Relaxed structures: Pm-3m TiTc(100) on Fm-3m GeTe(100)

2 cells of TiTc(100) on 1 of GeTe(100), with [01-1] along [011]; the film is strained by −3.8% and −3.8% in the plane and +2.8% along its normal. The learned potential PET-MAD placed the film on the substrate, for up to three pairs of terminations. DFT then relaxed up to 6 Å on each side of the interface, with the rest of the substrate held and the rest of the film rigid, and the same atoms of each slab alone.

The interface (8 Ge, 8 Tc, 8 Te and 8 Ti atoms), relaxed in r2SCAN+rVV10:
32
Lattice="4.2036 0 0 0 4.2036 0 0 0 48" pbc="T T F"
Te 0.001 4.084 7.354
Ge 2.103 2.269 7.526
Ge 4.2 0.091 10.188
Te 2.103 2.001 10.308
Te 0 0 13.33
Ge 2.102 2.102 13.33
Ge 0 0 16.303
Te 2.102 2.102 16.303
Te 0 0 19.275
Ge 2.102 2.102 19.275
Ge 0 0 22.247
Te 2.102 2.102 22.247
Ge 2.203 2.125 25.157
Te 0.118 0.015 25.543
Te 2.267 2.123 28.12
Ge 0.168 0.021 28.411
Tc 2.27 0.021 29.739
Tc 0.168 2.123 29.741
Ti 0.171 0.022 31.398
Ti 2.273 2.124 31.397
Tc 2.277 0.024 32.977
Tc 0.176 2.125 32.977
Ti 0.179 0.024 34.569
Ti 2.281 2.126 34.574
Tc 2.282 0.025 36.171
Tc 0.18 2.127 36.171
Ti 0.179 0.026 37.73
Ti 2.28 2.128 37.73
Tc 2.282 0.025 39.346
Tc 0.18 2.127 39.346
Ti 0.182 0.024 40.728
Ti 2.284 2.126 40.728

The strained slab of Pm-3m TiTc(100) alone (8 Tc and 8 Ti atoms), relaxed in r2SCAN+rVV10:
16
Lattice="4.2036 0 0 0 4.2036 0 0 0 24" pbc="T T F"
Tc 2.343 0.349 6.545
Tc 0.232 1.814 6.545
Ti 2.336 2.172 8.137
Ti 0.24 4.196 8.138
Tc 2.338 0.046 9.683
Tc 0.237 2.119 9.683
Ti 0.236 0.022 11.284
Ti 2.338 2.142 11.283
Tc 2.337 0.032 12.881
Tc 0.235 2.134 12.881
Ti 0.234 0.033 14.44
Ti 2.336 2.135 14.44
Tc 2.337 0.032 16.056
Tc 0.235 2.134 16.056
Ti 0.237 0.032 17.438
Ti 2.339 2.133 17.438

The interface (8 Ge, 8 Tc, 8 Te and 8 Ti atoms), relaxed in r2SCAN+rVV10:
32
Lattice="4.2036 0 0 0 4.2036 0 0 0 48" pbc="T T F"
Te 0.001 4.084 7.12
Ge 2.103 2.269 7.292
Ge 4.2 0.091 9.955
Te 2.103 2.001 10.074
Te 0 0 13.097
Ge 2.102 2.102 13.097
Ge 0 0 16.069
Te 2.102 2.102 16.069
Te 0 0 19.042
Ge 2.102 2.102 19.042
Ge 0 0 22.014
Te 2.102 2.102 22.014
Ge 2.098 2.049 24.815
Te 4.202 4.195 24.95
Te 2.097 2.043 28.021
Ge 4.198 4.143 28.336
Ti 4.198 2.037 30.073
Ti 2.095 4.142 30.073
Tc 4.196 4.139 31.525
Tc 2.094 2.037 31.584
Ti 4.195 2.035 33.165
Ti 2.093 4.137 33.165
Tc 4.194 4.138 34.749
Tc 2.093 2.036 34.759
Ti 4.194 2.038 36.346
Ti 2.092 4.14 36.346
Tc 2.093 2.038 37.934
Tc 4.194 4.14 37.934
Ti 4.195 2.041 39.501
Ti 2.093 4.142 39.501
Tc 2.088 2.043 41.014
Tc 4.19 4.145 41.014

The strained slab of Pm-3m TiTc(100) alone (8 Tc and 8 Ti atoms), relaxed in r2SCAN+rVV10:
16
Lattice="4.2036 0 0 0 4.2036 0 0 0 24" pbc="T T F"
Ti 4.191 2.04 6.489
Ti 2.089 4.142 6.489
Tc 2.088 2.04 7.888
Tc 4.189 4.142 7.888
Ti 4.189 2.04 9.54
Ti 2.087 4.142 9.54
Tc 2.087 2.04 11.136
Tc 4.189 4.142 11.136
Ti 4.189 2.04 12.73
Ti 2.087 4.142 12.73
Tc 2.088 2.04 14.318
Tc 4.19 4.142 14.318
Ti 4.19 2.042 15.886
Ti 2.088 4.144 15.886
Tc 2.083 2.046 17.399
Tc 4.185 4.147 17.399
